Relaxed structures from a DFT study of HCOO adsorbed on Ru(0001) precovered with 9.8 CO per nm²

They can include metastable forms and reference structures, such as a clean host or a free molecule. Learned potentials proposed many of the starting structures, and made any amorphous part.

A slab (C11HO12Ru64), relaxed in rev-vdW-DF2 with the first 32 atoms held:
88
Lattice="10.8425 0 0 -5.4212 9.3898 0 0 0 22.5" pbc="T T F"
Ru 0 1.565 6
Ru 2.711 1.565 6
Ru 5.421 1.565 6
Ru 8.132 1.565 6
Ru -1.355 3.912 6
Ru 1.355 3.912 6
Ru 4.066 3.912 6
Ru 6.777 3.912 6
Ru -2.711 6.26 6
Ru 0 6.26 6
Ru 2.711 6.26 6
Ru 5.421 6.26 6
Ru -4.066 8.607 6
Ru -1.355 8.607 6
Ru 1.355 8.607 6
Ru 4.066 8.607 6
Ru 1.355 0.783 8.138
Ru 4.066 0.783 8.138
Ru 6.777 0.783 8.138
Ru 9.487 0.783 8.138
Ru 0 3.13 8.138
Ru 2.711 3.13 8.138
Ru 5.421 3.13 8.138
Ru 8.132 3.13 8.138
Ru -1.355 5.477 8.138
Ru 1.355 5.477 8.138
Ru 4.066 5.477 8.138
Ru 6.777 5.477 8.138
Ru -2.711 7.825 8.138
Ru 0 7.825 8.138
Ru 2.711 7.825 8.138
Ru 5.421 7.825 8.138
Ru 2.701 1.571 10.246
Ru 5.439 1.57 10.233
Ru 8.123 1.569 10.239
Ru -1.343 3.905 10.236
Ru -0.008 6.266 10.239
Ru 2.723 6.258 10.249
Ru -1.351 8.589 10.233
Ru 4.074 8.598 10.249
Ru 0.011 1.577 10.253
Ru 1.35 3.897 10.252
Ru 4.061 3.915 10.256
Ru 6.787 3.904 10.26
Ru -2.698 6.255 10.26
Ru 5.423 6.259 10.274
Ru -4.071 8.611 10.256
Ru 1.363 8.603 10.275
Ru 4.08 0.775 12.329
Ru 6.763 5.486 12.323
Ru 2.703 7.83 12.336
Ru 1.359 0.816 12.418
Ru 6.778 0.793 12.397
Ru 9.48 0.771 12.36
Ru 0.021 3.118 12.407
Ru 2.684 3.111 12.418
Ru 5.444 3.109 12.422
Ru 8.112 3.109 12.419
Ru -1.346 5.505 12.42
Ru 1.362 5.489 12.359
Ru 4.086 5.521 12.364
Ru -2.681 7.816 12.422
Ru -0.008 7.819 12.397
Ru 5.394 7.786 12.364
C 1.309 8.632 13.824
C 4.07 3.719 13.857
C -1.445 3.964 13.873
C -3.896 8.702 13.857
C 1.387 2.328 13.95
C 6.775 2.597 13.968
C -1.572 6.921 13.968
O 4.645 6.707 14.228
C 9.492 0.728 14.277
C 4.123 0.753 14.255
C 1.401 5.498 14.276
O 6.59 5.585 14.433
C 5.596 6.159 14.929
O 4.043 3.901 15.029
O -4.067 8.634 15.029
O 1.438 8.559 15.001
O 1.36 2.345 15.128
O 6.778 2.488 15.139
O -1.37 3.921 15.052
O -1.476 6.972 15.138
O 4.14 0.744 15.402
O 9.501 0.707 15.425
O 1.42 5.5 15.424
H 5.503 6.213 16.025

A slab (C11HO12Ru64), relaxed in rev-vdW-DF2 with the first 32 atoms held:
88
Lattice="10.8425 0 0 -5.4212 9.3898 0 0 0 22.5" pbc="T T F"
Ru 0 1.565 6
Ru 2.711 1.565 6
Ru 5.421 1.565 6
Ru 8.132 1.565 6
Ru -1.355 3.912 6
Ru 1.355 3.912 6
Ru 4.066 3.912 6
Ru 6.777 3.912 6
Ru -2.711 6.26 6
Ru 0 6.26 6
Ru 2.711 6.26 6
Ru 5.421 6.26 6
Ru -4.066 8.607 6
Ru -1.355 8.607 6
Ru 1.355 8.607 6
Ru 4.066 8.607 6
Ru 1.355 0.783 8.138
Ru 4.066 0.783 8.138
Ru 6.777 0.783 8.138
Ru 9.487 0.783 8.138
Ru 0 3.13 8.138
Ru 2.711 3.13 8.138
Ru 5.421 3.13 8.138
Ru 8.132 3.13 8.138
Ru -1.355 5.477 8.138
Ru 1.355 5.477 8.138
Ru 4.066 5.477 8.138
Ru 6.777 5.477 8.138
Ru -2.711 7.825 8.138
Ru 0 7.825 8.138
Ru 2.711 7.825 8.138
Ru 5.421 7.825 8.138
Ru 2.717 1.561 10.232
Ru 5.439 1.567 10.245
Ru 8.143 1.552 10.243
Ru 6.778 3.918 10.243
Ru -1.351 8.609 10.232
Ru 0.014 1.553 10.265
Ru -1.349 3.909 10.255
Ru 1.361 3.916 10.255
Ru 4.082 3.912 10.258
Ru 5.442 6.245 10.27
Ru -2.709 6.266 10.262
Ru 0.011 6.255 10.256
Ru 2.719 6.26 10.272
Ru -4.05 8.611 10.274
Ru 1.371 8.612 10.259
Ru 4.07 8.62 10.271
Ru 9.461 0.784 12.346
Ru 1.333 5.462 12.34
Ru 4.079 5.505 12.34
Ru 6.768 5.451 12.346
Ru 2.739 7.82 12.339
Ru 5.387 7.801 12.312
Ru 4.056 0.775 12.38
Ru 6.807 0.775 12.402
Ru 2.713 3.143 12.379
Ru 8.133 3.127 12.377
Ru 0.008 3.156 12.42
Ru 5.433 3.157 12.401
Ru -1.331 5.469 12.422
Ru 0.013 7.82 12.378
Ru 1.359 0.791 12.456
Ru -2.704 7.826 12.452
C 0.037 1.646 13.842
C -2.612 6.239 13.844
C -4.083 8.589 13.796
C -0.077 4.658 13.914
C 3.879 0.685 14.276
C 6.965 0.71 14.299
C 8.297 3.224 14.28
C 2.567 3.287 14.275
C 5.449 3.338 14.296
C 0.054 7.632 14.276
O 4.1 5.768 14.426
O 2.966 7.714 14.428
O -4.493 8.358 14.892
O -0.178 1.529 15.004
O -2.827 6.127 15.006
C 3.575 6.765 15.003
O 0.063 4.735 15.084
O 3.782 0.633 15.423
O 7.043 0.684 15.447
O 8.402 3.286 15.422
O 2.471 3.364 15.419
O 5.465 3.426 15.444
O 0.067 7.515 15.42
H 3.654 6.809 16.103

A slab (C11HO12Ru64), relaxed in rev-vdW-DF2 with the first 32 atoms held:
88
Lattice="10.8425 0 0 -5.4212 9.3898 0 0 0 22.5" pbc="T T F"
Ru 0 1.565 6
Ru 2.711 1.565 6
Ru 5.421 1.565 6
Ru 8.132 1.565 6
Ru -1.355 3.912 6
Ru 1.355 3.912 6
Ru 4.066 3.912 6
Ru 6.777 3.912 6
Ru -2.711 6.26 6
Ru 0 6.26 6
Ru 2.711 6.26 6
Ru 5.421 6.26 6
Ru -4.066 8.607 6
Ru -1.355 8.607 6
Ru 1.355 8.607 6
Ru 4.066 8.607 6
Ru 1.355 0.783 8.138
Ru 4.066 0.783 8.138
Ru 6.777 0.783 8.138
Ru 9.487 0.783 8.138
Ru 0 3.13 8.138
Ru 2.711 3.13 8.138
Ru 5.421 3.13 8.138
Ru 8.132 3.13 8.138
Ru -1.355 5.477 8.138
Ru 1.355 5.477 8.138
Ru 4.066 5.477 8.138
Ru 6.777 5.477 8.138
Ru -2.711 7.825 8.138
Ru 0 7.825 8.138
Ru 2.711 7.825 8.138
Ru 5.421 7.825 8.138
Ru 0.018 1.568 10.245
Ru 5.439 1.569 10.239
Ru 8.123 1.573 10.235
Ru 4.065 3.905 10.238
Ru 2.727 6.264 10.238
Ru 4.073 8.589 10.233
Ru 2.708 1.578 10.251
Ru -1.338 3.914 10.255
Ru 1.371 3.897 10.251
Ru 6.779 3.903 10.261
Ru -2.702 6.258 10.271
Ru -0.002 6.261 10.251
Ru 5.417 6.255 10.262
Ru -4.051 8.613 10.255
Ru -1.35 8.598 10.25
Ru 1.358 8.6 10.275
Ru 9.476 0.773 12.33
Ru 6.798 5.487 12.321
Ru 0.009 7.83 12.337
Ru 1.359 0.815 12.421
Ru 4.076 0.774 12.36
Ru 6.779 0.793 12.392
Ru 0.033 3.112 12.418
Ru 2.696 3.122 12.399
Ru 5.447 3.107 12.426
Ru 8.114 3.11 12.424
Ru -1.372 5.521 12.364
Ru 1.354 5.486 12.361
Ru 4.059 5.508 12.422
Ru -2.683 7.787 12.366
Ru 2.724 7.818 12.396
Ru 5.396 7.816 12.421
C 1.425 8.628 13.824
C -1.335 3.725 13.857
C 4.191 3.973 13.877
C -4.215 8.708 13.857
C 1.291 2.306 13.951
C 6.772 2.603 13.972
C 4.267 6.92 13.966
O -1.936 6.711 14.223
C 4.065 0.734 14.277
C 9.432 0.749 14.257
C 1.317 5.498 14.277
O 6.966 5.585 14.433
C -2.884 6.162 14.928
O -1.326 3.906 15.029
O -4.065 8.631 15.032
O 1.275 8.562 14.998
O 1.351 2.34 15.126
O 6.782 2.492 15.142
O 4.084 3.923 15.053
O 4.185 6.974 15.138
O 4.055 0.714 15.424
O 9.412 0.738 15.403
O 1.297 5.501 15.425
H -2.788 6.218 16.023

A slab (C11HO12Ru64), relaxed in rev-vdW-DF2 with the first 32 atoms held:
88
Lattice="10.8425 0 0 -5.4212 9.3898 0 0 0 22.5" pbc="T T F"
Ru 0 1.565 6
Ru 2.711 1.565 6
Ru 5.421 1.565 6
Ru 8.132 1.565 6
Ru -1.355 3.912 6
Ru 1.355 3.912 6
Ru 4.066 3.912 6
Ru 6.777 3.912 6
Ru -2.711 6.26 6
Ru 0 6.26 6
Ru 2.711 6.26 6
Ru 5.421 6.26 6
Ru -4.066 8.607 6
Ru -1.355 8.607 6
Ru 1.355 8.607 6
Ru 4.066 8.607 6
Ru 1.355 0.783 8.138
Ru 4.066 0.783 8.138
Ru 6.777 0.783 8.138
Ru 9.487 0.783 8.138
Ru 0 3.13 8.138
Ru 2.711 3.13 8.138
Ru 5.421 3.13 8.138
Ru 8.132 3.13 8.138
Ru -1.355 5.477 8.138
Ru 1.355 5.477 8.138
Ru 4.066 5.477 8.138
Ru 6.777 5.477 8.138
Ru -2.711 7.825 8.138
Ru 0 7.825 8.138
Ru 2.711 7.825 8.138
Ru 5.421 7.825 8.138
Ru 0.007 1.553 10.22
Ru 5.423 1.555 10.215
Ru -1.341 3.915 10.244
Ru 6.775 3.915 10.247
Ru -2.704 6.263 10.227
Ru 2.717 6.26 10.242
Ru -4.049 8.599 10.241
Ru -1.361 8.599 10.243
Ru 2.716 1.558 10.268
Ru 8.139 1.55 10.258
Ru 1.351 3.907 10.274
Ru 4.084 3.911 10.271
Ru 0.003 6.239 10.264
Ru 5.429 6.241 10.263
Ru 1.369 8.613 10.258
Ru 4.063 8.615 10.261
Ru 2.72 3.135 12.319
Ru 2.719 7.857 12.33
Ru 1.371 0.756 12.426
Ru 4.058 0.753 12.417
Ru 6.788 0.771 12.409
Ru 9.477 0.765 12.393
Ru 5.436 3.148 12.411
Ru 8.141 3.111 12.357
Ru -0.004 3.151 12.418
Ru -1.341 5.459 12.42
Ru 1.392 5.476 12.361
Ru 4.031 5.473 12.365
Ru 6.763 5.457 12.416
Ru -2.706 7.834 12.379
Ru 0.016 7.811 12.371
Ru 5.412 7.816 12.37
C 8.083 0.056 13.888
C 0.197 1.641 13.896
C 5.328 1.597 13.884
C -0.184 4.587 13.923
C 5.637 4.582 13.926
C -2.691 6.204 13.866
C 2.719 0.232 13.956
O 2.757 5.526 14.224
C 8.151 3.052 14.281
C 0.053 7.767 14.286
C 5.379 7.783 14.285
O 2.728 3.286 14.442
C 2.737 4.435 14.934
O -2.707 6.314 15.044
O 2.726 0.112 15.125
O 0.065 1.6 15.068
O 5.386 1.583 15.064
O -0.028 4.679 15.09
O 5.491 4.659 15.095
O 2.713 9.284 15.056
O 8.155 3.022 15.428
O 0.078 7.742 15.434
O 5.36 7.764 15.433
H 2.723 4.55 16.028

A slab (C11HO12Ru64), relaxed in rev-vdW-DF2 with the first 32 atoms held:
88
Lattice="10.8425 0 0 -5.4212 9.3898 0 0 0 22.5" pbc="T T F"
Ru 0 1.565 6
Ru 2.711 1.565 6
Ru 5.421 1.565 6
Ru 8.132 1.565 6
Ru -1.355 3.912 6
Ru 1.355 3.912 6
Ru 4.066 3.912 6
Ru 6.777 3.912 6
Ru -2.711 6.26 6
Ru 0 6.26 6
Ru 2.711 6.26 6
Ru 5.421 6.26 6
Ru -4.066 8.607 6
Ru -1.355 8.607 6
Ru 1.355 8.607 6
Ru 4.066 8.607 6
Ru 1.355 0.783 8.138
Ru 4.066 0.783 8.138
Ru 6.777 0.783 8.138
Ru 9.487 0.783 8.138
Ru 0 3.13 8.138
Ru 2.711 3.13 8.138
Ru 5.421 3.13 8.138
Ru 8.132 3.13 8.138
Ru -1.355 5.477 8.138
Ru 1.355 5.477 8.138
Ru 4.066 5.477 8.138
Ru 6.777 5.477 8.138
Ru -2.711 7.825 8.138
Ru 0 7.825 8.138
Ru 2.711 7.825 8.138
Ru 5.421 7.825 8.138
Ru 2.701 1.571 10.246
Ru 5.439 1.57 10.233
Ru 8.123 1.57 10.238
Ru -1.342 3.904 10.235
Ru -0.008 6.265 10.238
Ru 2.723 6.258 10.249
Ru -1.351 8.589 10.233
Ru 4.074 8.597 10.248
Ru 0.011 1.577 10.253
Ru 1.351 3.896 10.253
Ru 4.061 3.914 10.256
Ru 6.787 3.904 10.26
Ru -2.698 6.255 10.261
Ru 5.423 6.259 10.274
Ru -4.07 8.61 10.257
Ru 1.363 8.603 10.277
Ru 4.08 0.774 12.328
Ru 6.762 5.485 12.323
Ru 2.703 7.829 12.338
Ru 1.359 0.815 12.419
Ru 6.779 0.793 12.397
Ru 9.481 0.769 12.359
Ru 0.021 3.118 12.407
Ru 2.685 3.11 12.42
Ru 5.445 3.108 12.423
Ru 8.112 3.108 12.418
Ru -1.346 5.504 12.419
Ru 1.363 5.489 12.358
Ru 4.087 5.521 12.363
Ru -2.681 7.814 12.423
Ru -0.007 7.817 12.397
Ru 5.394 7.786 12.364
C 1.309 8.631 13.824
C 4.073 3.71 13.859
C -1.44 3.963 13.874
C -3.896 8.699 13.857
C 1.386 2.333 13.95
C 6.781 2.592 13.968
C -1.568 6.907 13.969
O 4.639 6.701 14.224
C 4.122 0.745 14.255
C 9.494 0.721 14.275
C 1.412 5.502 14.274
O 6.587 5.585 14.435
C 5.589 6.153 14.929
O 4.046 3.893 15.031
O -4.067 8.631 15.029
O 1.434 8.561 15.001
O 1.357 2.347 15.128
O 6.784 2.484 15.139
O -1.369 3.92 15.053
O -1.477 6.961 15.14
O 4.139 0.732 15.402
O 9.502 0.696 15.423
O 1.439 5.507 15.422
H 5.489 6.205 16.023
